Relaxed structures from a DFT study of interstitial B at the 1/2⟨110⟩ edge dislocation in Ir (Fm-3m)

They can include metastable forms and reference structures, such as a clean host or a free molecule. Learned potentials proposed many of the starting structures, and made any amorphous part.

The defect in the perfect supercell (BIr288), relaxed in PBEsol with the first 44 atoms held:
289
Lattice="21.6691 0 0 10.8345 19.9043 0 0 0 9.383" pbc="T T T"
Ir 8.126 0 0
Ir 13.543 6.635 0
Ir 24.378 6.635 0
Ir 18.96 13.27 0
Ir 6.772 2.212 0.782
Ir 9.48 2.212 0.782
Ir 17.606 8.846 0.782
Ir 20.315 8.846 0.782
Ir 5.417 4.423 1.564
Ir 8.126 4.423 1.564
Ir 10.835 4.423 1.564
Ir 18.96 11.058 1.564
Ir 18.96 17.693 1.564
Ir 8.126 2.212 3.128
Ir 16.252 8.846 3.128
Ir 18.96 8.846 3.128
Ir 21.669 8.846 3.128
Ir 18.96 15.481 3.128
Ir 6.772 4.423 3.91
Ir 9.48 4.423 3.91
Ir 17.606 11.058 3.91
Ir 20.315 11.058 3.91
Ir 8.126 0 4.692
Ir 13.543 6.635 4.692
Ir 24.378 6.635 4.692
Ir 18.96 13.27 4.692
Ir 6.772 2.212 5.473
Ir 9.48 2.212 5.473
Ir 17.606 8.846 5.473
Ir 20.315 8.846 5.473
Ir 5.417 4.423 6.255
Ir 8.126 4.423 6.255
Ir 10.835 4.423 6.255
Ir 18.96 11.058 6.255
Ir 18.96 17.693 6.255
Ir 8.126 2.212 7.819
Ir 16.252 8.846 7.819
Ir 18.96 8.846 7.819
Ir 21.669 8.846 7.819
Ir 18.96 15.481 7.819
Ir 6.772 4.423 8.601
Ir 9.48 4.423 8.601
Ir 17.606 11.058 8.601
Ir 20.315 11.058 8.601
Ir 0.008 0.009 0
Ir 2.714 0.003 0
Ir 5.42 0.001 0
Ir 10.832 0.001 0
Ir 13.538 0.003 0.001
Ir 16.244 0.01 0
Ir 5.417 6.633 0.001
Ir 8.126 6.632 0.002
Ir 10.835 6.633 0.001
Ir 8.125 13.257 0.002
Ir 10.842 13.26 0
Ir 13.548 13.267 -0.001
Ir 16.254 13.269 0
Ir 21.666 13.269 0
Ir 24.372 13.267 0
Ir 27.078 13.26 0
Ir 1.357 2.216 0.781
Ir 4.064 2.213 0.781
Ir 12.187 2.213 0.782
Ir 14.894 2.216 0.781
Ir 17.604 2.22 0.779
Ir 20.318 2.22 0.779
Ir 6.77 8.839 0.785
Ir 9.481 8.839 0.786
Ir 12.192 8.841 0.782
Ir 14.899 8.845 0.782
Ir 23.022 8.845 0.782
Ir 25.729 8.841 0.782
Ir 9.496 15.481 0.773
Ir 12.201 15.478 0.779
Ir 14.902 15.48 0.782
Ir 17.607 15.481 0.782
Ir 20.313 15.481 0.782
Ir 23.018 15.48 0.783
Ir 25.72 15.479 0.779
Ir 28.425 15.481 0.774
Ir 29.794 17.705 1.543
Ir 2.71 4.424 1.563
Ir 13.542 4.425 1.564
Ir 16.251 4.427 1.562
Ir 18.96 4.428 1.561
Ir 21.67 4.427 1.562
Ir 8.126 11.046 1.563
Ir 10.838 11.049 1.563
Ir 27.083 11.049 1.562
Ir 13.546 11.054 1.563
Ir 16.253 11.057 1.564
Ir 21.668 11.057 1.564
Ir 24.375 11.054 1.564
Ir 10.848 17.693 1.551
Ir 13.553 17.694 1.562
Ir 16.255 17.693 1.564
Ir 21.665 17.693 1.565
Ir 24.367 17.695 1.562
Ir 27.072 17.694 1.551
Ir 1.361 0.006 2.344
Ir 4.066 0.002 2.345
Ir 6.772 0.001 2.346
Ir 9.479 0.001 2.346
Ir 12.185 0.002 2.345
Ir 14.89 0.005 2.345
Ir 17.606 0.019 2.336
Ir 20.314 0.019 2.335
Ir 4.062 6.633 2.346
Ir 6.771 6.632 2.348
Ir 9.48 6.632 2.348
Ir 12.189 6.634 2.346
Ir 14.898 6.634 2.345
Ir 17.606 6.636 2.344
Ir 20.315 6.636 2.344
Ir 23.023 6.634 2.345
Ir 28.428 13.25 2.343
Ir 9.492 13.25 2.343
Ir 12.197 13.261 2.344
Ir 14.901 13.267 2.345
Ir 17.607 13.269 2.346
Ir 20.313 13.269 2.346
Ir 23.019 13.268 2.345
Ir 25.723 13.261 2.344
Ir 29.795 15.403 3.023
Ir 2.711 2.214 3.127
Ir 5.419 2.213 3.128
Ir 10.833 2.213 3.128
Ir 13.54 2.214 3.127
Ir 16.247 2.22 3.126
Ir 18.961 2.223 3.124
Ir 21.673 2.22 3.126
Ir 5.415 8.841 3.128
Ir 8.126 8.841 3.13
Ir 10.837 8.842 3.129
Ir 13.546 8.842 3.127
Ir 24.375 8.842 3.127
Ir 10.863 15.47 3.115
Ir 13.558 15.479 3.129
Ir 16.257 15.481 3.127
Ir 21.664 15.481 3.128
Ir 24.363 15.479 3.129
Ir 27.057 15.471 3.115
Ir 4.063 4.423 3.909
Ir 12.188 4.424 3.91
Ir 14.896 4.426 3.909
Ir 17.605 4.427 3.908
Ir 20.315 4.427 3.908
Ir 23.025 4.426 3.909
Ir 6.767 11.046 3.908
Ir 9.484 11.047 3.909
Ir 12.194 11.051 3.91
Ir 14.899 11.055 3.909
Ir 23.021 11.055 3.909
Ir 25.726 11.051 3.91
Ir 12.213 17.692 3.913
Ir 14.907 17.695 3.908
Ir 17.61 17.693 3.91
Ir 20.311 17.693 3.909
Ir 23.013 17.695 3.908
Ir 25.706 17.693 3.914
Ir 28.346 17.77 3.858
Ir 31.245 17.771 3.858
Ir 0.011 0.019 4.699
Ir 2.717 0.005 4.692
Ir 5.42 0.001 4.692
Ir 10.831 0.001 4.691
Ir 13.534 0.005 4.692
Ir 16.24 0.019 4.698
Ir 18.961 0.033 4.691
Ir 5.417 6.633 4.693
Ir 8.126 6.632 4.693
Ir 10.835 6.633 4.693
Ir 16.251 6.636 4.69
Ir 18.96 6.637 4.69
Ir 21.67 6.636 4.69
Ir 8.125 13.236 4.692
Ir 10.846 13.25 4.685
Ir 13.552 13.264 4.691
Ir 16.255 13.269 4.692
Ir 21.666 13.268 4.691
Ir 24.369 13.265 4.691
Ir 27.075 13.25 4.684
B 29.794 16.587 4.691
Ir 1.36 2.218 5.473
Ir 4.065 2.214 5.474
Ir 12.187 2.214 5.474
Ir 14.892 2.218 5.473
Ir 17.602 2.223 5.474
Ir 20.319 2.223 5.475
Ir 6.771 8.842 5.475
Ir 9.481 8.842 5.475
Ir 12.191 8.844 5.474
Ir 14.898 8.846 5.473
Ir 23.023 8.846 5.474
Ir 25.73 8.844 5.474
Ir 9.574 15.404 5.524
Ir 28.345 15.403 5.525
Ir 12.214 15.481 5.469
Ir 14.907 15.479 5.475
Ir 17.609 15.481 5.474
Ir 20.31 15.481 5.473
Ir 23.014 15.479 5.475
Ir 25.707 15.482 5.471
Ir 2.711 4.428 6.257
Ir 13.54 4.428 6.256
Ir 16.25 4.428 6.254
Ir 18.961 4.428 6.253
Ir 21.671 4.428 6.255
Ir 8.125 11.047 6.26
Ir 10.839 11.049 6.257
Ir 27.082 11.049 6.257
Ir 13.546 11.055 6.256
Ir 16.253 11.057 6.255
Ir 21.667 11.057 6.255
Ir 24.375 11.055 6.256
Ir 10.863 17.703 6.268
Ir 13.558 17.695 6.254
Ir 16.257 17.693 6.255
Ir 21.664 17.693 6.256
Ir 24.363 17.694 6.255
Ir 27.057 17.704 6.268
Ir 29.795 17.771 6.359
Ir 1.363 0.008 7.039
Ir 4.067 0.002 7.038
Ir 6.773 0.001 7.038
Ir 9.479 0 7.037
Ir 12.185 0.002 7.038
Ir 14.889 0.009 7.039
Ir 17.594 0.019 7.04
Ir 20.327 0.02 7.04
Ir 4.064 6.636 7.039
Ir 6.771 6.633 7.039
Ir 9.48 6.633 7.039
Ir 12.188 6.635 7.039
Ir 14.897 6.636 7.037
Ir 17.606 6.638 7.035
Ir 20.315 6.638 7.035
Ir 23.024 6.636 7.037
Ir 9.48 13.25 7.047
Ir 12.196 13.264 7.038
Ir 14.901 13.267 7.038
Ir 17.607 13.269 7.037
Ir 20.314 13.269 7.038
Ir 23.02 13.268 7.038
Ir 25.725 13.264 7.039
Ir 28.441 13.25 7.048
Ir 2.712 2.216 7.819
Ir 5.418 2.213 7.819
Ir 10.833 2.212 7.819
Ir 13.54 2.216 7.82
Ir 16.249 2.22 7.82
Ir 18.96 2.223 7.82
Ir 21.672 2.22 7.821
Ir 5.417 8.843 7.821
Ir 8.126 8.841 7.822
Ir 10.835 8.843 7.821
Ir 13.544 8.845 7.82
Ir 24.377 8.845 7.82
Ir 10.848 15.48 7.832
Ir 13.553 15.479 7.821
Ir 16.255 15.481 7.819
Ir 21.665 15.481 7.819
Ir 24.367 15.48 7.821
Ir 27.073 15.48 7.832
Ir 29.795 15.469 7.84
Ir 4.064 4.424 8.601
Ir 12.188 4.424 8.602
Ir 14.895 4.429 8.601
Ir 17.605 4.43 8.598
Ir 20.316 4.431 8.598
Ir 23.027 4.429 8.601
Ir 6.769 11.05 8.604
Ir 9.482 11.05 8.604
Ir 12.192 11.053 8.602
Ir 14.899 11.056 8.601
Ir 23.022 11.056 8.602
Ir 25.729 11.053 8.602
Ir 12.201 17.695 8.604
Ir 14.902 17.694 8.6
Ir 17.607 17.693 8.601
Ir 20.313 17.693 8.601
Ir 23.018 17.694 8.601
Ir 25.72 17.696 8.604
Ir 28.425 17.693 8.61
Ir 31.165 17.693 8.609
Ir 18.961 0.012 9.381
Ir 16.252 6.636 9.382
Ir 18.96 6.637 9.381
Ir 21.669 6.636 9.382
